Relaxed surfaces of Y4ThN5 (I4/mmm)

Miller indices refer to the conventional cell with roughly a = 3.5 Å, c = 24.8 Å. A slab's termination, or an adsorbate's site, needn't be the most stable one. Unless it was free, the lattice is the bulk crystal's, which may come from another functional.

A (001) slab (5 N, 1 Th and 4 Y atoms), relaxed in r2SCAN with the first 2 atoms held:
10
Lattice="3.5138 0 0 0 3.5138 0 0 0 25.4943" pbc="T T F"
N 0 0 12.723
Y 1.757 1.757 12.689
Y 1.757 1.757 7.931
N 0 0 7.961
Y 0 0 10.281
N 1.757 1.757 10.283
Y 0 0 15.08
N 1.757 1.757 15.267
N 0 0 17.498
Th 1.757 1.757 17.619

A (110) slab (25 N, 5 Th and 20 Y atoms), relaxed in r2SCAN:
50
Lattice="4.9693 0 0 -2.4846 12.3767 0 0 0 25.5586" pbc="T T F"
Th 0 0 7.692
N 2.485 0 7.863
N 0 2.445 7.904
Y 2.485 2.634 7.94
Y 0 9.743 7.94
N 2.485 9.932 7.904
Y 0 5.006 7.97
N 2.485 4.964 7.956
N 0 7.413 7.956
Y 2.485 7.37 7.97
N 0 0 10.107
Th 2.485 0 10.283
N 2.485 2.513 10.254
Y 0 2.568 10.313
N 0 4.955 10.288
N 2.485 7.421 10.288
Y 2.485 9.809 10.313
N 0 9.864 10.254
Y 2.485 4.984 10.357
Y 0 7.393 10.357
Th 0 0 12.779
N 2.485 0 12.779
N 0 2.484 12.779
Y 2.485 2.57 12.779
Y 0 4.974 12.779
N 2.485 4.953 12.779
N 0 7.424 12.779
Y 2.485 7.402 12.779
Y 0 9.807 12.779
N 2.485 9.893 12.779
Y 0 2.568 15.245
Y 2.485 4.984 15.202
Y 0 7.393 15.202
Y 2.485 9.809 15.245
Th 2.485 0 15.276
N 2.485 2.513 15.305
N 0 4.955 15.271
N 2.485 7.421 15.271
N 0 9.864 15.305
N 0 0 15.451
Y 2.485 2.634 17.619
Y 0 5.006 17.588
N 2.485 4.964 17.603
N 0 7.413 17.603
Y 2.485 7.37 17.588
Y 0 9.743 17.619
N 2.485 0 17.696
N 0 2.445 17.655
N 2.485 9.932 17.655
Th 0 0 17.866

A (112) slab (50 N, 10 Th and 40 Y atoms), relaxed in r2SCAN:
100
Lattice="4.9693 0 0 0 25.2473 0 0 0 27.8002" pbc="T T F"
Th 0 0.374 7.642
N 2.485 0.415 7.856
N 0 2.466 8.36
Y 2.485 15.412 8.394
Y 2.485 2.662 8.482
N 0 15.373 8.462
N 2.485 4.93 8.961
Y 0 4.962 8.978
N 2.485 17.525 8.97
Y 0 17.577 8.972
N 0 7.244 9.452
Y 2.485 7.229 9.456
N 0 19.915 9.47
Y 2.485 19.874 9.457
Y 0 9.516 9.904
N 2.485 9.675 9.886
Y 0 22.121 9.876
N 2.485 22.233 9.903
N 0 24.812 9.855
Th 2.485 12.023 10.121
Th 2.485 24.677 10.061
N 0 11.97 10.324
N 2.485 14.516 10.556
Y 0 14.623 10.601
N 2.485 1.995 10.695
Y 0 2.04 10.782
N 0 4.383 11.218
N 0 17.003 11.25
Y 2.485 4.409 11.305
Y 2.485 17.042 11.31
N 2.485 6.799 11.74
N 2.485 19.402 11.743
Y 0 6.762 11.804
Y 0 19.388 11.81
N 0 9.185 12.2
N 0 21.829 12.215
Y 2.485 21.764 12.237
Y 2.485 9.119 12.26
N 2.485 11.684 12.51
Th 0 24.278 12.635
N 2.485 24.283 12.605
Th 0 11.651 12.694
N 0 1.476 13.13
Y 2.485 1.525 13.121
N 0 14.091 13.126
Y 2.485 14.145 13.129
Y 0 3.896 13.647
N 2.485 3.878 13.643
Y 0 16.495 13.616
N 2.485 16.482 13.624
N 0 6.3 14.158
Y 2.485 6.282 14.153
N 0 18.944 14.176
Y 2.485 18.931 14.184
Y 0 8.654 14.679
N 2.485 8.702 14.671
Y 0 21.281 14.671
N 2.485 21.335 14.674
Th 2.485 23.774 15.106
N 0 11.142 15.195
Th 2.485 11.148 15.165
N 0 23.742 15.291
Y 0 1.059 15.54
N 2.485 0.993 15.6
N 2.485 13.597 15.586
Y 0 13.662 15.563
Y 2.485 3.417 15.996
Y 2.485 16.037 15.991
N 0 3.38 16.06
N 0 16.024 16.057
Y 0 5.769 16.495
Y 0 18.384 16.491
N 2.485 5.795 16.582
N 2.485 18.422 16.55
Y 2.485 8.138 17.018
N 0 8.183 17.105
Y 2.485 20.803 17.2
N 0 20.91 17.245
N 2.485 23.456 17.477
Th 0 10.748 17.739
Th 0 23.403 17.679
N 0 0.503 17.915
Y 2.485 0.663 17.896
N 2.485 10.613 17.946
N 0 13.193 17.897
Y 2.485 13.305 17.924
Y 0 2.95 18.344
N 2.485 2.935 18.348
N 2.485 15.511 18.33
Y 0 15.551 18.343
N 0 5.249 18.84
Y 2.485 5.217 18.823
Y 2.485 17.849 18.828
N 0 17.901 18.83
Y 0 7.517 19.318
N 2.485 20.052 19.339
N 2.485 7.713 19.44
Y 0 20.014 19.406
N 0 9.764 19.944
Th 2.485 9.804 20.158
